Relaxed surfaces of BaMn2V2O8 (I41/acd)

Miller indices refer to the conventional cell with roughly a = 12.6 Å, c = 8.6 Å. A slab's termination, or an adsorbate's site, needn't be the most stable one. Unless it was free, the lattice is the bulk crystal's, which may come from another functional.

A (101) slab with OH added as an adsorbate (8 Ba, 1 H, 16 Mn, 65 O and 16 V atoms, net moment 1 μB), relaxed in r2SCAN with the first 52 atoms held:
106
Lattice="9.8609 0 0 1.8643 9.6831 0 0 0 30.4845" pbc="T T F"
O 8.75 5.97 6.847
O 6.317 3.811 7.286
O 3.435 6.7 7.323
Mn 5.028 5.34 7.372
Ba 1.117 5.114 7.942
O 3.828 1.82 8.083
O 3.357 9.515 8.123
V 8.092 6.66 8.187
O 8.38 8.347 8.154
O 8.919 2.989 8.392
O 6.329 6.486 8.437
Mn 0.463 1.494 8.54
V 7.152 3.012 8.531
V 3.07 7.873 8.55
O 6.727 1.378 8.713
O 3.952 4.49 8.893
O 11.242 7.74 8.998
Mn 9.76 9.464 9.097
O 1.687 2.874 9.316
V 3.436 2.862 9.271
O 9.015 5.986 9.494
Ba 6.2 9.287 9.458
O 4.086 7.476 9.862
O 6.704 3.841 10.021
Mn 5.301 5.719 10.127
O 9.388 0.793 10.207
O 4.163 2.242 10.742
Mn 10.194 7.098 10.786
O 8.883 8.827 10.848
O 1.511 5.361 10.905
Ba 9.235 3.584 11.274
O 6.439 6.729 11.54
O 1.98 0.246 11.555
V 0.287 0.231 11.692
Mn 5.663 3.324 11.83
O 4.193 4.997 11.781
O 1.645 8.295 12.06
O 6.874 1.637 12.186
V 2.507 4.856 12.199
O 6.617 9.582 12.279
V 8.321 9.67 12.258
O 9.122 6.328 12.445
Mn 3.407 1.497 12.523
O 2.047 3.224 12.6
O 7.132 4.426 12.844
V 7.429 6.108 12.789
O 9.743 1.338 12.92
Ba 4.357 7.643 13.107
O 2.206 5.916 13.501
O 4.755 2.784 13.718
Mn 10.557 7.367 13.706
O 9.054 9.003 13.689
O 2.646 0.676 14.289
Mn 1.168 2.3 14.295
O 6.956 6.908 14.256
O 9.523 3.747 14.454
Ba 7.376 2.045 14.858
O 4.591 5.245 15.134
V 4.301 3.564 15.202
O 1.939 8.35 15.154
O 9.661 6.452 15.345
Mn 8.3 8.193 15.44
O 2.608 3.334 15.552
V 3.372 0.012 15.728
O 5.074 0.103 15.695
V 9.222 4.818 15.75
O 4.824 8.043 15.791
O 10.063 1.361 15.969
Mn 6.059 6.357 16.126
O 7.537 4.675 16.172
O 5.304 2.947 16.445
O 9.7 9.468 16.446
V 11.389 9.454 16.378
Ba 2.471 6.09 16.714
O 10.216 4.319 17.038
O 2.807 0.852 17.139
Mn 1.536 2.619 17.237
O 7.546 7.444 17.2
Mn 6.477 3.966 17.84
O 5.072 5.853 17.928
O 2.26 8.906 17.926
O 7.699 2.218 18.127
O 10.091 6.864 18.447
Ba 5.541 0.417 18.493
O 2.717 3.758 18.508
V 8.361 6.838 18.631
Mn 1.98 0.244 18.919
O 0.53 1.975 19.006
O 7.85 5.218 19.067
O 5.055 8.332 19.226
V 8.713 1.827 19.441
V 4.623 6.702 19.393
O 5.426 3.227 19.515
O 2.836 6.737 19.46
Mn 11.296 8.155 19.519
O 8.466 0.141 19.818
O 3.374 1.372 19.815
V 3.663 3.063 19.787
O 8.019 7.894 19.832
Ba 10.693 4.77 20.206
Mn 6.743 4.371 20.57
O 5.439 5.904 20.646
O 8.307 2.979 20.667
O 10.724 7.416 21.107
O 3.057 3.749 21.151
H 9.919 7.891 21.358

A (101) slab with OH added as an adsorbate (8 Ba, 1 H, 16 Mn, 65 O and 16 V atoms, net moment 1 μB), relaxed in r2SCAN with the first 52 atoms held:
106
Lattice="9.8609 0 0 1.8643 9.6831 0 0 0 30.4845" pbc="T T F"
O 8.75 5.97 6.847
O 6.317 3.811 7.286
O 3.435 6.7 7.323
Mn 5.028 5.34 7.372
Ba 1.117 5.114 7.942
O 3.828 1.82 8.083
O 3.357 9.515 8.123
V 8.092 6.66 8.187
O 8.38 8.347 8.154
O 8.919 2.989 8.392
O 6.329 6.486 8.437
Mn 0.463 1.494 8.54
V 7.152 3.012 8.531
V 3.07 7.873 8.55
O 6.727 1.378 8.713
O 3.952 4.49 8.893
O 11.242 7.74 8.998
Mn 9.76 9.464 9.097
O 1.687 2.874 9.316
V 3.436 2.862 9.271
O 9.015 5.986 9.494
Ba 6.2 9.287 9.458
O 4.086 7.476 9.862
O 6.704 3.841 10.021
Mn 5.301 5.719 10.127
O 9.388 0.793 10.207
O 4.163 2.242 10.742
Mn 10.194 7.098 10.786
O 8.883 8.827 10.848
O 1.511 5.361 10.905
Ba 9.235 3.584 11.274
O 6.439 6.729 11.54
O 1.98 0.246 11.555
V 0.287 0.231 11.692
Mn 5.663 3.324 11.83
O 4.193 4.997 11.781
O 1.645 8.295 12.06
O 6.874 1.637 12.186
V 2.507 4.856 12.199
O 6.617 9.582 12.279
V 8.321 9.67 12.258
O 9.122 6.328 12.445
Mn 3.407 1.497 12.523
O 2.047 3.224 12.6
O 7.132 4.426 12.844
V 7.429 6.108 12.789
O 9.743 1.338 12.92
Ba 4.357 7.643 13.107
O 2.206 5.916 13.501
O 4.755 2.784 13.718
Mn 10.557 7.367 13.706
O 9.054 9.003 13.689
O 2.679 0.666 14.332
Mn 1.163 2.324 14.27
O 6.97 6.909 14.26
O 9.529 3.776 14.469
Ba 7.361 2.058 14.896
O 4.576 5.253 15.12
O 1.99 8.349 15.085
V 4.272 3.574 15.186
O 9.677 6.478 15.366
O 2.58 3.33 15.546
Mn 8.324 8.193 15.471
O 5.072 0.089 15.754
V 9.219 4.844 15.763
O 4.853 8.022 15.796
V 5.238 9.669 15.769
O 10.065 1.393 15.902
Mn 6.098 6.338 16.127
O 7.534 4.689 16.162
V 11.449 9.464 16.305
O 5.254 2.951 16.429
O 9.758 9.44 16.44
Ba 2.493 6.1 16.741
O 10.215 4.364 17.065
O 2.739 0.788 17.219
Mn 1.477 2.596 17.197
O 7.622 7.425 17.248
Mn 6.381 3.984 17.841
O 2.385 8.941 17.801
O 5.111 5.719 17.885
O 7.566 2.3 18.03
Ba 5.584 0.358 18.541
O 2.703 3.651 18.487
V 8.34 6.818 18.738
O 10.095 6.841 18.768
Mn 1.995 0.153 18.873
O 10.243 2.042 18.898
O 7.817 5.194 19.083
O 5.083 8.221 19.099
V 8.572 1.877 19.353
V 4.656 6.591 19.364
O 2.932 6.562 19.471
Mn 11.282 8.27 19.534
O 5.342 3.15 19.569
O 8.177 0.258 19.706
O 3.303 1.221 19.755
V 3.597 2.944 19.779
O 7.887 7.83 19.93
Ba 10.59 4.544 20.057
O 2.917 9.372 20.445
O 8.239 3.004 20.64
Mn 6.697 4.325 20.593
O 5.447 5.845 20.677
O 2.942 3.598 21.134
H 3.536 9.002 21.084

A (101) slab with OH added as an adsorbate (8 Ba, 1 H, 16 Mn, 65 O and 16 V atoms, net moment 1 μB), relaxed in r2SCAN with the first 52 atoms held:
106
Lattice="9.8609 0 0 1.8643 9.6831 0 0 0 30.4845" pbc="T T F"
O 8.75 5.97 6.847
O 6.317 3.811 7.286
O 3.435 6.7 7.323
Mn 5.028 5.34 7.372
Ba 1.117 5.114 7.942
O 3.828 1.82 8.083
O 3.357 9.515 8.123
V 8.092 6.66 8.187
O 8.38 8.347 8.154
O 8.919 2.989 8.392
O 6.329 6.486 8.437
Mn 0.463 1.494 8.54
V 7.152 3.012 8.531
V 3.07 7.873 8.55
O 6.727 1.378 8.713
O 3.952 4.49 8.893
O 11.242 7.74 8.998
Mn 9.76 9.464 9.097
O 1.687 2.874 9.316
V 3.436 2.862 9.271
O 9.015 5.986 9.494
Ba 6.2 9.287 9.458
O 4.086 7.476 9.862
O 6.704 3.841 10.021
Mn 5.301 5.719 10.127
O 9.388 0.793 10.207
O 4.163 2.242 10.742
Mn 10.194 7.098 10.786
O 8.883 8.827 10.848
O 1.511 5.361 10.905
Ba 9.235 3.584 11.274
O 6.439 6.729 11.54
O 1.98 0.246 11.555
V 0.287 0.231 11.692
Mn 5.663 3.324 11.83
O 4.193 4.997 11.781
O 1.645 8.295 12.06
O 6.874 1.637 12.186
V 2.507 4.856 12.199
O 6.617 9.582 12.279
V 8.321 9.67 12.258
O 9.122 6.328 12.445
Mn 3.407 1.497 12.523
O 2.047 3.224 12.6
O 7.132 4.426 12.844
V 7.429 6.108 12.789
O 9.743 1.338 12.92
Ba 4.357 7.643 13.107
O 2.206 5.916 13.501
O 4.755 2.784 13.718
Mn 10.557 7.367 13.706
O 9.054 9.003 13.689
O 2.681 0.689 14.3
Mn 1.166 2.312 14.282
O 6.966 6.906 14.262
O 9.515 3.753 14.445
Ba 7.36 2.017 14.888
O 4.577 5.263 15.146
O 2.007 8.328 15.066
V 4.284 3.58 15.192
O 9.677 6.446 15.371
Mn 8.322 8.183 15.448
O 2.593 3.359 15.548
V 3.414 0.028 15.733
O 5.12 0.111 15.722
V 9.202 4.81 15.745
O 4.869 8.063 15.8
O 10.088 1.375 15.928
O 7.509 4.666 16.137
Mn 6.058 6.358 16.136
V 11.463 9.434 16.293
O 9.772 9.4 16.42
O 5.254 2.959 16.456
Ba 2.451 6.065 16.757
O 10.177 4.29 17.045
O 2.843 0.868 17.146
Mn 1.53 2.605 17.23
O 7.584 7.432 17.22
Mn 6.431 3.93 17.821
O 2.354 8.883 17.793
O 7.599 2.14 18.011
O 4.99 5.918 17.953
O 2.699 3.749 18.533
Ba 5.499 0.317 18.557
O 10.065 6.727 18.689
V 8.309 6.754 18.666
Mn 1.976 0.254 18.903
O 7.742 5.127 18.925
O 0.444 1.937 18.995
V 8.593 1.756 19.339
O 5.028 8.347 19.305
Mn 11.255 8.153 19.43
V 4.61 6.704 19.457
O 5.453 3.349 19.633
O 2.866 6.73 19.646
O 8.303 0.12 19.774
O 3.387 1.413 19.816
V 3.65 3.108 19.829
O 7.873 7.75 19.883
Ba 10.443 4.523 20.264
O 8.12 2.902 20.547
Mn 6.766 4.398 20.632
O 5.505 5.841 20.665
O 2.954 3.729 21.176
O 8.015 5.255 21.695
H 7.726 6.173 21.783

A (101) slab (8 Ba, 16 Mn, 64 O and 16 V atoms), relaxed in r2SCAN with the first 52 atoms held:
104
Lattice="9.8609 0 0 1.8643 9.6831 0 0 0 30.4845" pbc="T T F"
O 8.75 5.97 6.847
O 6.317 3.811 7.286
O 3.435 6.7 7.323
Mn 5.028 5.34 7.372
Ba 1.117 5.114 7.942
O 3.828 1.82 8.083
O 3.357 9.515 8.123
V 8.092 6.66 8.187
O 8.38 8.347 8.154
O 8.919 2.989 8.392
O 6.329 6.486 8.437
Mn 0.463 1.494 8.54
V 7.152 3.012 8.531
V 3.07 7.873 8.55
O 6.727 1.378 8.713
O 3.952 4.49 8.893
O 11.242 7.74 8.998
Mn 9.76 9.464 9.097
O 1.687 2.874 9.316
V 3.436 2.862 9.271
O 9.015 5.986 9.494
Ba 6.2 9.287 9.458
O 4.086 7.476 9.862
O 6.704 3.841 10.021
Mn 5.301 5.719 10.127
O 9.388 0.793 10.207
O 4.163 2.242 10.742
Mn 10.194 7.098 10.786
O 8.883 8.827 10.848
O 1.511 5.361 10.905
Ba 9.235 3.584 11.274
O 6.439 6.729 11.54
O 1.98 0.246 11.555
V 0.287 0.231 11.692
Mn 5.663 3.324 11.83
O 4.193 4.997 11.781
O 1.645 8.295 12.06
O 6.874 1.637 12.186
V 2.507 4.856 12.199
O 6.617 9.582 12.279
V 8.321 9.67 12.258
O 9.122 6.328 12.445
Mn 3.407 1.497 12.523
O 2.047 3.224 12.6
O 7.132 4.426 12.844
V 7.429 6.108 12.789
O 9.743 1.338 12.92
Ba 4.357 7.643 13.107
O 2.206 5.916 13.501
O 4.755 2.784 13.718
Mn 10.557 7.367 13.706
O 9.054 9.003 13.689
O 2.67 0.68 14.294
Mn 1.167 2.316 14.279
O 6.97 6.898 14.266
O 9.519 3.766 14.484
Ba 7.368 2.039 14.876
O 4.593 5.256 15.141
O 1.98 8.345 15.064
V 4.296 3.573 15.195
O 9.678 6.458 15.384
O 2.602 3.354 15.54
Mn 8.317 8.184 15.461
V 3.402 0.012 15.726
O 5.106 0.099 15.705
V 9.217 4.826 15.786
O 4.849 8.044 15.797
O 10.078 1.387 15.925
O 7.532 4.684 16.204
Mn 6.06 6.358 16.155
V 11.435 9.451 16.293
O 5.285 2.952 16.445
O 9.743 9.436 16.429
Ba 2.489 6.099 16.708
O 2.84 0.854 17.136
O 10.213 4.322 17.081
Mn 1.529 2.583 17.199
O 7.56 7.439 17.243
O 2.333 8.889 17.777
Mn 6.423 3.963 17.858
O 5.02 5.839 17.962
O 7.639 2.206 18.122
Ba 5.525 0.394 18.526
O 2.709 3.692 18.491
V 8.285 6.818 18.715
O 10.034 6.808 18.673
Mn 1.962 0.219 18.888
O 0.483 1.938 18.987
O 7.771 5.189 19.092
O 4.991 8.303 19.27
V 8.654 1.808 19.435
Mn 11.261 8.188 19.445
O 5.395 3.194 19.548
V 4.571 6.668 19.452
O 2.803 6.689 19.591
O 3.345 1.332 19.833
V 3.633 3.019 19.799
O 8.365 0.166 19.86
O 7.889 7.859 19.904
Ba 10.608 4.567 20.042
Mn 6.695 4.341 20.613
O 8.289 2.98 20.662
O 5.407 5.871 20.698
O 2.973 3.71 21.138

A (101) slab with H added as an adsorbate (8 Ba, 1 H, 16 Mn, 64 O and 16 V atoms, net moment 1 μB), relaxed in r2SCAN with the first 52 atoms held:
105
Lattice="9.8609 0 0 1.8643 9.6831 0 0 0 30.4845" pbc="T T F"
O 8.75 5.97 6.847
O 6.317 3.811 7.286
O 3.435 6.7 7.323
Mn 5.028 5.34 7.372
Ba 1.117 5.114 7.942
O 3.828 1.82 8.083
O 3.357 9.515 8.123
V 8.092 6.66 8.187
O 8.38 8.347 8.154
O 8.919 2.989 8.392
O 6.329 6.486 8.437
Mn 0.463 1.494 8.54
V 7.152 3.012 8.531
V 3.07 7.873 8.55
O 6.727 1.378 8.713
O 3.952 4.49 8.893
O 11.242 7.74 8.998
Mn 9.76 9.464 9.097
O 1.687 2.874 9.316
V 3.436 2.862 9.271
O 9.015 5.986 9.494
Ba 6.2 9.287 9.458
O 4.086 7.476 9.862
O 6.704 3.841 10.021
Mn 5.301 5.719 10.127
O 9.388 0.793 10.207
O 4.163 2.242 10.742
Mn 10.194 7.098 10.786
O 8.883 8.827 10.848
O 1.511 5.361 10.905
Ba 9.235 3.584 11.274
O 6.439 6.729 11.54
O 1.98 0.246 11.555
V 0.287 0.231 11.692
Mn 5.663 3.324 11.83
O 4.193 4.997 11.781
O 1.645 8.295 12.06
O 6.874 1.637 12.186
V 2.507 4.856 12.199
O 6.617 9.582 12.279
V 8.321 9.67 12.258
O 9.122 6.328 12.445
Mn 3.407 1.497 12.523
O 2.047 3.224 12.6
O 7.132 4.426 12.844
V 7.429 6.108 12.789
O 9.743 1.338 12.92
Ba 4.357 7.643 13.107
O 2.206 5.916 13.501
O 4.755 2.784 13.718
Mn 10.557 7.367 13.706
O 9.054 9.003 13.689
O 2.658 0.681 14.29
Mn 1.171 2.312 14.282
O 6.967 6.9 14.263
O 9.527 3.764 14.477
Ba 7.381 2.04 14.863
O 4.591 5.251 15.148
O 1.974 8.344 15.072
V 4.304 3.567 15.202
O 9.678 6.463 15.39
O 2.612 3.344 15.548
Mn 8.31 8.19 15.454
V 3.395 0.014 15.719
O 5.097 0.111 15.68
V 9.228 4.826 15.779
O 4.841 8.047 15.789
O 10.083 1.382 15.935
Mn 6.053 6.364 16.149
O 7.545 4.696 16.202
V 11.434 9.447 16.304
O 5.307 2.95 16.448
O 9.739 9.441 16.435
Ba 2.488 6.096 16.719
O 2.846 0.849 17.138
O 10.22 4.325 17.078
Mn 1.532 2.58 17.208
O 7.52 7.485 17.227
O 2.333 8.871 17.785
Mn 6.456 3.957 17.865
O 5.021 5.84 17.97
O 7.654 2.193 18.141
Ba 5.558 0.438 18.467
O 2.711 3.689 18.498
V 8.254 6.763 18.654
O 10.026 6.802 18.786
Mn 1.969 0.21 18.89
O 0.498 1.918 18.999
O 7.802 5.106 19.096
O 5.007 8.289 19.29
V 8.669 1.783 19.453
O 5.396 3.199 19.55
V 4.578 6.654 19.46
Mn 11.265 8.167 19.471
O 2.824 6.672 19.624
O 3.364 1.319 19.828
V 3.637 3.011 19.802
O 8.364 0.146 19.868
O 7.794 7.905 20.029
Ba 10.597 4.565 20.056
H 6.941 7.671 20.427
Mn 6.729 4.306 20.616
O 8.3 2.935 20.696
O 5.496 5.912 20.698
O 2.989 3.7 21.148

A (101) slab with H added as an adsorbate (8 Ba, 1 H, 16 Mn, 64 O and 16 V atoms, net moment 1 μB), relaxed in r2SCAN with the first 52 atoms held:
105
Lattice="9.8609 0 0 1.8643 9.6831 0 0 0 30.4845" pbc="T T F"
O 8.75 5.97 6.847
O 6.317 3.811 7.286
O 3.435 6.7 7.323
Mn 5.028 5.34 7.372
Ba 1.117 5.114 7.942
O 3.828 1.82 8.083
O 3.357 9.515 8.123
V 8.092 6.66 8.187
O 8.38 8.347 8.154
O 8.919 2.989 8.392
O 6.329 6.486 8.437
Mn 0.463 1.494 8.54
V 7.152 3.012 8.531
V 3.07 7.873 8.55
O 6.727 1.378 8.713
O 3.952 4.49 8.893
O 11.242 7.74 8.998
Mn 9.76 9.464 9.097
O 1.687 2.874 9.316
V 3.436 2.862 9.271
O 9.015 5.986 9.494
Ba 6.2 9.287 9.458
O 4.086 7.476 9.862
O 6.704 3.841 10.021
Mn 5.301 5.719 10.127
O 9.388 0.793 10.207
O 4.163 2.242 10.742
Mn 10.194 7.098 10.786
O 8.883 8.827 10.848
O 1.511 5.361 10.905
Ba 9.235 3.584 11.274
O 6.439 6.729 11.54
O 1.98 0.246 11.555
V 0.287 0.231 11.692
Mn 5.663 3.324 11.83
O 4.193 4.997 11.781
O 1.645 8.295 12.06
O 6.874 1.637 12.186
V 2.507 4.856 12.199
O 6.617 9.582 12.279
V 8.321 9.67 12.258
O 9.122 6.328 12.445
Mn 3.407 1.497 12.523
O 2.047 3.224 12.6
O 7.132 4.426 12.844
V 7.429 6.108 12.789
O 9.743 1.338 12.92
Ba 4.357 7.643 13.107
O 2.206 5.916 13.501
O 4.755 2.784 13.718
Mn 10.557 7.367 13.706
O 9.054 9.003 13.689
O 2.665 0.682 14.295
Mn 1.167 2.32 14.275
O 6.969 6.894 14.268
O 9.532 3.777 14.495
Ba 7.377 2.064 14.867
O 4.606 5.253 15.132
O 1.974 8.351 15.055
V 4.302 3.573 15.194
O 9.681 6.47 15.39
O 2.606 3.365 15.534
Mn 8.312 8.181 15.46
V 3.393 0.013 15.727
O 5.096 0.094 15.7
V 9.232 4.837 15.799
O 4.833 8.047 15.804
O 10.08 1.394 15.921
O 7.554 4.685 16.214
Mn 6.048 6.364 16.192
V 11.426 9.459 16.281
O 5.29 2.949 16.445
O 9.732 9.459 16.424
Ba 2.531 6.11 16.689
O 2.847 0.873 17.135
O 10.241 4.341 17.096
Mn 1.545 2.597 17.18
O 7.559 7.452 17.256
O 2.323 8.891 17.76
Mn 6.36 4.033 17.862
O 5.093 5.799 17.975
O 7.636 2.241 18.167
Ba 5.52 0.42 18.49
O 2.733 3.685 18.493
V 8.259 6.843 18.743
O 10.001 6.855 18.692
Mn 1.948 0.255 18.88
O 0.499 1.914 18.957
O 7.8 5.198 19.128
O 5.009 8.359 19.181
V 8.676 1.794 19.432
Mn 11.261 8.207 19.44
V 4.522 6.759 19.45
O 5.396 3.201 19.584
O 2.758 6.7 19.605
V 3.633 3.028 19.822
O 8.353 0.162 19.853
O 3.339 1.343 19.865
O 7.836 7.883 19.928
Ba 10.608 4.592 19.976
Mn 6.805 4.219 20.604
O 8.374 2.946 20.704
O 5.52 5.822 20.859
O 2.968 3.748 21.148
H 5.544 6.333 21.672

A (101) slab with CO added as an adsorbate (8 Ba, 1 C, 16 Mn, 65 O and 16 V atoms), relaxed in r2SCAN with the first 52 atoms held:
106
Lattice="9.8609 0 0 1.8643 9.6831 0 0 0 30.4845" pbc="T T F"
O 8.75 5.97 6.847
O 6.317 3.811 7.286
O 3.435 6.7 7.323
Mn 5.028 5.34 7.372
Ba 1.117 5.114 7.942
O 3.828 1.82 8.083
O 3.357 9.515 8.123
V 8.092 6.66 8.187
O 8.38 8.347 8.154
O 8.919 2.989 8.392
O 6.329 6.486 8.437
Mn 0.463 1.494 8.54
V 7.152 3.012 8.531
V 3.07 7.873 8.55
O 6.727 1.378 8.713
O 3.952 4.49 8.893
O 11.242 7.74 8.998
Mn 9.76 9.464 9.097
O 1.687 2.874 9.316
V 3.436 2.862 9.271
O 9.015 5.986 9.494
Ba 6.2 9.287 9.458
O 4.086 7.476 9.862
O 6.704 3.841 10.021
Mn 5.301 5.719 10.127
O 9.388 0.793 10.207
O 4.163 2.242 10.742
Mn 10.194 7.098 10.786
O 8.883 8.827 10.848
O 1.511 5.361 10.905
Ba 9.235 3.584 11.274
O 6.439 6.729 11.54
O 1.98 0.246 11.555
V 0.287 0.231 11.692
Mn 5.663 3.324 11.83
O 4.193 4.997 11.781
O 1.645 8.295 12.06
O 6.874 1.637 12.186
V 2.507 4.856 12.199
O 6.617 9.582 12.279
V 8.321 9.67 12.258
O 9.122 6.328 12.445
Mn 3.407 1.497 12.523
O 2.047 3.224 12.6
O 7.132 4.426 12.844
V 7.429 6.108 12.789
O 9.743 1.338 12.92
Ba 4.357 7.643 13.107
O 2.206 5.916 13.501
O 4.755 2.784 13.718
Mn 10.557 7.367 13.706
O 9.054 9.003 13.689
O 2.67 0.675 14.305
Mn 1.169 2.314 14.279
O 6.973 6.904 14.264
O 9.528 3.771 14.486
Ba 7.373 2.05 14.875
O 4.594 5.253 15.134
O 1.979 8.35 15.061
V 4.294 3.572 15.194
O 9.685 6.463 15.384
O 2.602 3.347 15.543
Mn 8.321 8.192 15.462
V 3.389 0.002 15.742
O 5.092 0.095 15.72
V 9.225 4.832 15.786
O 4.845 8.033 15.799
O 10.078 1.391 15.926
Mn 6.077 6.358 16.14
O 7.537 4.694 16.193
V 11.435 9.454 16.293
O 5.285 2.951 16.441
O 9.74 9.446 16.428
Ba 2.497 6.109 16.701
O 10.221 4.333 17.085
O 2.813 0.827 17.162
Mn 1.527 2.579 17.202
O 7.586 7.439 17.246
Mn 6.418 3.985 17.846
O 2.333 8.888 17.77
O 5.057 5.804 17.939
O 7.641 2.252 18.076
Ba 5.559 0.398 18.507
O 2.721 3.682 18.489
V 8.313 6.833 18.724
O 10.067 6.839 18.708
Mn 1.999 0.203 18.935
O 0.472 1.955 18.988
O 7.802 5.205 19.095
O 5.036 8.268 19.247
V 8.635 1.838 19.397
V 4.605 6.636 19.428
O 5.407 3.201 19.543
Mn 11.293 8.219 19.466
O 2.843 6.665 19.563
O 8.308 0.196 19.795
O 3.384 1.321 19.821
V 3.65 3.016 19.793
O 7.896 7.869 19.907
Ba 10.624 4.572 20.038
O 8.281 2.988 20.647
Mn 6.716 4.343 20.606
O 5.424 5.855 20.693
C 2.86 9.291 20.825
O 2.986 3.696 21.135
O 2.979 9.438 21.95

A (101) slab with CO added as an adsorbate (8 Ba, 1 C, 16 Mn, 65 O and 16 V atoms), relaxed in r2SCAN with the first 52 atoms held:
106
Lattice="9.8609 0 0 1.8643 9.6831 0 0 0 30.4845" pbc="T T F"
O 8.75 5.97 6.847
O 6.317 3.811 7.286
O 3.435 6.7 7.323
Mn 5.028 5.34 7.372
Ba 1.117 5.114 7.942
O 3.828 1.82 8.083
O 3.357 9.515 8.123
V 8.092 6.66 8.187
O 8.38 8.347 8.154
O 8.919 2.989 8.392
O 6.329 6.486 8.437
Mn 0.463 1.494 8.54
V 7.152 3.012 8.531
V 3.07 7.873 8.55
O 6.727 1.378 8.713
O 3.952 4.49 8.893
O 11.242 7.74 8.998
Mn 9.76 9.464 9.097
O 1.687 2.874 9.316
V 3.436 2.862 9.271
O 9.015 5.986 9.494
Ba 6.2 9.287 9.458
O 4.086 7.476 9.862
O 6.704 3.841 10.021
Mn 5.301 5.719 10.127
O 9.388 0.793 10.207
O 4.163 2.242 10.742
Mn 10.194 7.098 10.786
O 8.883 8.827 10.848
O 1.511 5.361 10.905
Ba 9.235 3.584 11.274
O 6.439 6.729 11.54
O 1.98 0.246 11.555
V 0.287 0.231 11.692
Mn 5.663 3.324 11.83
O 4.193 4.997 11.781
O 1.645 8.295 12.06
O 6.874 1.637 12.186
V 2.507 4.856 12.199
O 6.617 9.582 12.279
V 8.321 9.67 12.258
O 9.122 6.328 12.445
Mn 3.407 1.497 12.523
O 2.047 3.224 12.6
O 7.132 4.426 12.844
V 7.429 6.108 12.789
O 9.743 1.338 12.92
Ba 4.357 7.643 13.107
O 2.206 5.916 13.501
O 4.755 2.784 13.718
Mn 10.557 7.367 13.706
O 9.054 9.003 13.689
O 2.674 0.684 14.294
Mn 1.167 2.319 14.276
O 6.975 6.897 14.269
O 9.517 3.773 14.5
Ba 7.371 2.042 14.881
O 1.987 8.345 15.041
O 4.602 5.259 15.129
V 4.304 3.578 15.195
O 9.682 6.462 15.393
O 2.608 3.366 15.535
Mn 8.319 8.18 15.468
V 3.407 0.013 15.724
O 5.112 0.098 15.702
V 9.222 4.832 15.803
O 4.85 8.047 15.793
O 10.085 1.388 15.915
O 7.54 4.699 16.232
Mn 6.062 6.361 16.155
V 11.439 9.45 16.271
O 9.746 9.436 16.417
O 5.291 2.964 16.451
Ba 2.496 6.106 16.678
O 2.854 0.862 17.132
O 10.226 4.329 17.095
Mn 1.552 2.589 17.185
O 7.552 7.438 17.263
O 2.331 8.878 17.747
Mn 6.433 3.969 17.883
O 5.017 5.85 17.95
O 7.647 2.215 18.104
Ba 5.534 0.411 18.506
O 2.733 3.696 18.494
O 9.986 6.81 18.702
V 8.243 6.825 18.755
Mn 1.955 0.248 18.886
O 0.523 1.901 18.943
O 7.731 5.195 19.176
O 4.964 8.337 19.241
V 8.684 1.783 19.396
V 4.535 6.702 19.419
Mn 11.251 8.187 19.418
O 2.768 6.692 19.547
O 5.42 3.224 19.583
O 8.356 0.149 19.831
O 3.37 1.353 19.835
V 3.648 3.038 19.811
O 7.854 7.892 19.92
Ba 10.6 4.556 20.011
O 8.38 2.928 20.629
Mn 6.656 4.367 20.673
O 5.334 5.941 20.694
O 2.973 3.718 21.15
C 6.398 4.258 22.824
O 6.005 4.236 23.878

A (101) slab with OH added as an adsorbate (8 Ba, 1 H, 16 Mn, 65 O and 16 V atoms, net moment 1 μB), relaxed in r2SCAN+U with the first 30 atoms held:
106
Lattice="9.9124 0 0 1.8877 9.7309 0 0 0 30.5685" pbc="T T F"
O 9.71 1.087 6.85
O 1.365 5.413 7.321
Mn 10.245 7.272 7.344
O 8.985 8.862 7.278
Ba 9.291 3.437 7.967
O 4.114 4.834 8.102
O 6.531 6.724 8.085
O 2.046 0.241 8.169
V 0.336 0.297 8.19
O 6.79 1.821 8.408
O 1.717 8.333 8.424
V 6.478 0.083 8.538
V 2.455 4.851 8.546
Mn 5.598 3.533 8.557
O 6.684 9.688 8.707
O 9.19 6.378 8.878
O 2.008 3.216 8.994
Mn 3.423 1.411 9.104
O 7.211 4.448 9.338
V 7.502 6.17 9.272
O 9.756 1.33 9.496
Ba 4.457 7.665 9.467
O 2.271 5.926 9.855
O 9.094 9.216 10.029
Mn 10.675 7.471 10.137
O 4.706 2.719 10.221
O 7.016 6.999 10.735
Mn 1.172 2.29 10.808
O 2.633 0.666 10.877
O 9.584 3.788 10.928
Ba 7.432 2.011 11.306
O 4.615 5.222 11.581
O 1.99 8.383 11.578
V 4.291 3.561 11.707
O 9.741 6.492 11.796
Mn 8.376 8.274 11.853
O 2.613 3.372 12.091
O 5.049 0.06 12.234
V 9.28 4.868 12.215
O 4.825 8.042 12.306
V 5.239 9.693 12.287
O 10.113 1.365 12.476
Mn 6.145 6.391 12.548
O 7.596 4.718 12.623
V 11.472 9.476 12.816
O 5.298 2.948 12.927
O 9.769 9.509 12.864
Ba 2.471 6.153 13.164
O 10.264 4.383 13.513
O 2.839 0.805 13.72
Mn 1.498 2.615 13.754
O 7.689 7.461 13.775
Mn 6.511 4.018 14.322
O 2.24 8.866 14.292
O 5.197 5.833 14.351
O 7.635 2.228 14.498
Ba 5.513 0.446 14.943
O 2.688 3.721 15.148
V 8.369 6.843 15.243
O 10.075 6.798 15.205
O 0.4 1.904 15.423
Mn 1.874 0.23 15.493
O 7.829 5.23 15.602
V 8.621 1.736 15.796
O 3.004 6.584 15.847
V 4.697 6.671 15.786
O 5.108 8.327 15.786
O 5.386 3.263 15.983
O 8.162 0.104 16.194
Mn 11.442 8.075 16.195
V 3.706 3.096 16.358
O 3.359 1.443 16.475
O 7.936 7.92 16.496
Ba 10.448 4.567 16.842
O 8.301 2.791 17.094
O 5.399 5.95 17.202
Mn 6.868 4.32 17.298
O 2.886 9.389 17.304
O 3.31 3.918 17.866
Mn 9.108 8.896 17.892
O 10.801 7.092 18.033
O 5.664 0.663 18.09
O 8.233 5.256 18.621
Ba 5.357 8.669 18.625
V 0.455 0.494 18.741
O 0.729 2.229 18.754
O 8.673 0.226 19.009
Mn 4.633 5.216 18.981
O 5.998 3.354 19.089
V 5.497 1.705 19.423
O 3.28 6.7 19.393
Mn 2.388 3.09 19.503
V 1.591 6.58 19.538
O 1.295 4.864 19.726
O 8.367 8.037 19.732
O 3.844 1.72 19.877
V 7.777 6.316 19.911
O 6.067 6.402 19.88
O 3.259 9.637 19.96
Ba 8.557 3.024 20.333
O 6.544 1.024 20.622
Mn 9.652 9.138 20.73
O 10.831 7.615 20.755
O 8.235 5.501 21.259
O 8.84 0.492 21.79
H 9.7 0.057 21.858
